Relaxed structures: Fm-3m LuS(100) on Pnma CaSnO3(001)

6 cells of LuS(100) on 2 of CaSnO3(001), with [011] along [010]; the film is strained by +4.4% and +0.3% in the plane and −0.3% along its normal. The learned potential PET-MAD placed the film on the substrate, for up to three pairs of terminations. DFT then relaxed up to 6 Å on each side of the interface, with the rest of the substrate held and the rest of the film rigid, and the same atoms of each slab alone.

The interface (28 Ca, 30 Lu, 84 O, 30 S and 28 Sn atoms), relaxed in r2SCAN+rVV10:
200
Lattice="0 7.8854 0 -11.3655 0 0 0 0 46.08" pbc="T T F"
O -9.509 0.077 7.048
O -3.827 0.077 7.048
O -9.509 3.865 7.048
O -3.826 3.865 7.048
O -6.019 5.914 7.262
O -0.336 5.914 7.262
Ca -8.397 5.916 7.528
Ca -2.715 5.916 7.528
Ca -8.431 1.973 7.798
Ca -2.748 1.973 7.798
Sn -11.22 4.022 7.992
Sn -5.537 4.022 7.992
Sn -11.22 7.806 7.99
Sn -5.537 7.806 7.99
O -6.051 1.972 8.059
O -0.369 1.972 8.059
O -7.366 4.301 8.976
O -1.683 4.301 8.976
O -7.364 7.527 8.975
O -1.681 7.527 8.975
O -10.357 4.285 9.787
O -4.674 4.285 9.787
O -10.356 7.541 9.786
O -4.673 7.541 9.786
O -8.798 1.97 10.069
O -3.115 1.97 10.069
Sn -8.537 3.944 10.662
Sn -2.855 3.944 10.662
Ca -6.029 5.914 10.675
Ca -0.346 5.914 10.675
Sn -8.537 7.883 10.661
Sn -2.854 7.883 10.661
Ca -11.1 1.972 10.757
Ca -5.417 1.972 10.757
O -8.314 5.915 11.235
O -2.631 5.915 11.235
O -6.861 0.44 11.788
O -1.178 0.44 11.788
O -6.862 3.503 11.789
O -1.179 3.503 11.789
O -9.665 0.425 12.356
O -3.982 0.425 12.356
O -9.665 3.517 12.356
O -3.982 3.517 12.356
O -11.148 5.914 12.873
O -5.465 5.914 12.873
Sn -5.683 0 13.442
Sn 0 0 13.442
Ca -8.218 1.971 13.365
Ca -2.535 1.971 13.365
Sn -5.683 3.943 13.442
Sn 0 3.943 13.442
Ca -8.83 5.914 13.52
Ca -3.147 5.914 13.52
O -5.9 1.971 14.012
O -0.218 1.971 14.012
O -7.383 4.368 14.529
O -1.7 4.368 14.529
O -7.383 7.46 14.529
O -1.7 7.46 14.529
O -10.224 4.368 15.111
O -4.542 4.368 15.111
O -10.224 7.46 15.111
O -4.542 7.46 15.111
O -8.742 1.971 15.628
O -3.059 1.971 15.628
Ca -5.989 5.914 16.12
Ca -0.306 5.914 16.12
Sn -8.524 0 16.197
Sn -2.841 0 16.197
Sn -8.524 3.943 16.197
Sn -2.841 3.943 16.197
Ca -11.059 1.971 16.275
Ca -5.377 1.971 16.275
O -8.307 5.914 16.767
O -2.624 5.914 16.767
O -6.824 0.425 17.284
O -1.141 0.425 17.284
O -6.824 3.517 17.284
O -1.141 3.517 17.284
O -9.665 0.425 17.866
O -3.982 0.425 17.866
O -9.665 3.517 17.866
O -3.982 3.517 17.866
O -11.148 5.914 18.383
O -5.465 5.914 18.383
Ca -8.218 1.971 18.875
Ca -2.535 1.971 18.875
Sn -5.683 0 18.953
Sn 0 0 18.953
Sn -5.683 3.943 18.953
Sn 0 3.943 18.953
Ca -8.83 5.914 19.03
Ca -3.147 5.914 19.03
O -5.9 1.971 19.522
O -0.218 1.971 19.522
O -7.383 4.368 20.039
O -1.7 4.368 20.039
O -7.383 7.46 20.039
O -1.7 7.46 20.039
O -10.223 4.367 20.617
O -4.539 4.383 20.614
O -4.539 7.446 20.614
O -10.223 7.46 20.616
O -8.739 1.972 21.105
O -3.058 1.971 21.089
Ca -6.024 5.914 21.49
Ca -0.315 5.914 21.502
Sn -8.537 0.022 21.718
Sn -2.866 0.017 21.711
Sn -8.537 3.921 21.718
Sn -2.866 3.927 21.711
Ca -11.089 1.972 21.782
Ca -5.432 1.972 21.786
O -8.276 5.915 22.297
O -2.542 5.914 22.299
O -6.889 0.431 22.886
O -1.254 0.506 22.93
O -1.252 3.437 22.928
O -6.888 3.515 22.886
O -9.765 0.488 23.299
O -4.087 0.577 23.286
O -4.087 3.362 23.284
O -9.762 3.459 23.302
O -5.115 5.914 23.585
O -11.075 5.914 23.706
Sn -0.013 4.031 24.448
Sn -5.604 4.107 24.396
Sn -5.608 7.72 24.396
Sn -0.01 7.798 24.448
Ca -2.704 1.973 24.525
Ca -8.733 5.908 24.53
Ca -8.477 1.97 24.617
Ca -2.91 5.923 24.586
O -2.803 3.991 25.808
O -2.803 7.852 25.812
O -6.68 1.967 26.043
O -8.516 4.121 25.972
O -8.518 7.7 25.969
O -10.239 1.968 26.121
Lu -6.822 0.225 27.131
Lu -6.819 3.708 27.132
Lu -10.147 0.253 27.233
Lu -10.146 3.682 27.233
Lu -2.805 3.984 27.781
Lu -2.806 7.859 27.785
S -4.761 5.921 28.059
S -0.839 5.922 28.07
S -4.625 1.979 28.218
S -0.984 1.978 28.223
S -8.473 5.915 28.309
S -8.442 1.969 28.454
S -10.388 0.013 30.826
S -6.571 0.01 30.84
S -10.387 3.944 30.825
S -6.571 3.946 30.839
S -2.799 3.974 30.782
Lu -8.479 5.921 30.833
Lu -4.701 5.921 30.795
Lu -0.894 5.921 30.797
S -2.799 7.869 30.782
Lu -4.666 1.979 30.856
Lu -0.932 1.979 30.864
Lu -8.479 1.979 30.977
Lu -10.374 0.008 33.52
Lu -6.586 0.008 33.52
Lu -2.797 0.008 33.52
S -8.48 1.979 33.52
S -4.691 1.979 33.52
S -0.903 1.979 33.52
Lu -10.374 3.95 33.52
Lu -6.586 3.95 33.52
Lu -2.797 3.95 33.52
S -8.48 5.922 33.52
S -4.691 5.922 33.52
S -0.903 5.922 33.52
S -10.374 0.011 36.15
S -6.586 0.011 36.15
S -2.797 0.011 36.15
S -10.374 3.954 36.15
S -6.586 3.954 36.15
S -2.797 3.954 36.15
Lu -8.48 1.981 36.206
Lu -4.691 1.981 36.206
Lu -0.903 1.981 36.206
Lu -8.48 5.924 36.206
Lu -4.691 5.924 36.206
Lu -0.903 5.924 36.206
Lu -10.372 0.008 38.703
Lu -6.583 0.008 38.703
Lu -2.795 0.008 38.703
Lu -10.372 3.951 38.703
Lu -6.583 3.951 38.703
Lu -2.795 3.951 38.703
S -8.476 1.981 38.991
S -4.688 1.981 38.991
S -0.899 1.981 38.991
S -8.476 5.924 38.991
S -4.688 5.924 38.991
S -0.899 5.924 38.991

The strained slab of Fm-3m LuS(100) alone (30 Lu and 30 S atoms), relaxed in r2SCAN+rVV10:
60
Lattice="0 7.8854 0 -11.3655 0 0 0 0 24" pbc="T T F"
S -8.481 1.984 6.529
S -4.692 1.984 6.529
S -0.904 1.984 6.529
S -8.481 5.927 6.53
S -4.692 5.927 6.53
S -0.904 5.927 6.53
Lu -10.375 0.013 6.899
Lu -6.586 0.013 6.899
Lu -2.798 0.013 6.899
Lu -10.375 3.955 6.899
Lu -6.587 3.955 6.899
Lu -2.798 3.955 6.899
Lu -8.481 1.985 9.299
Lu -4.692 1.985 9.299
Lu -0.904 1.985 9.299
Lu -8.481 5.927 9.299
Lu -4.692 5.927 9.299
Lu -0.904 5.927 9.299
S -10.375 0.013 9.415
S -6.587 0.013 9.415
S -2.798 0.013 9.415
S -10.375 3.956 9.415
S -6.587 3.956 9.415
S -2.798 3.956 9.415
Lu -10.375 0.013 12.002
Lu -6.587 0.013 12.002
Lu -2.798 0.013 12.002
S -8.481 1.985 12.002
S -4.692 1.985 12.002
S -0.904 1.985 12.002
Lu -10.375 3.956 12.002
Lu -6.587 3.956 12.002
Lu -2.798 3.956 12.002
S -8.481 5.927 12.002
S -4.692 5.927 12.002
S -0.904 5.927 12.002
S -10.375 0.017 14.631
S -6.587 0.017 14.631
S -2.798 0.017 14.631
S -10.375 3.959 14.631
S -6.587 3.959 14.631
S -2.798 3.959 14.631
Lu -8.481 1.987 14.688
Lu -4.692 1.987 14.688
Lu -0.904 1.987 14.688
Lu -8.481 5.93 14.688
Lu -4.692 5.93 14.688
Lu -0.904 5.93 14.688
Lu -10.373 0.014 17.185
Lu -6.584 0.014 17.185
Lu -2.796 0.014 17.185
Lu -10.373 3.956 17.185
Lu -6.584 3.956 17.185
Lu -2.796 3.956 17.185
S -8.477 1.987 17.473
S -4.689 1.987 17.473
S -0.9 1.987 17.473
S -8.477 5.93 17.473
S -4.689 5.93 17.473
S -0.9 5.93 17.473
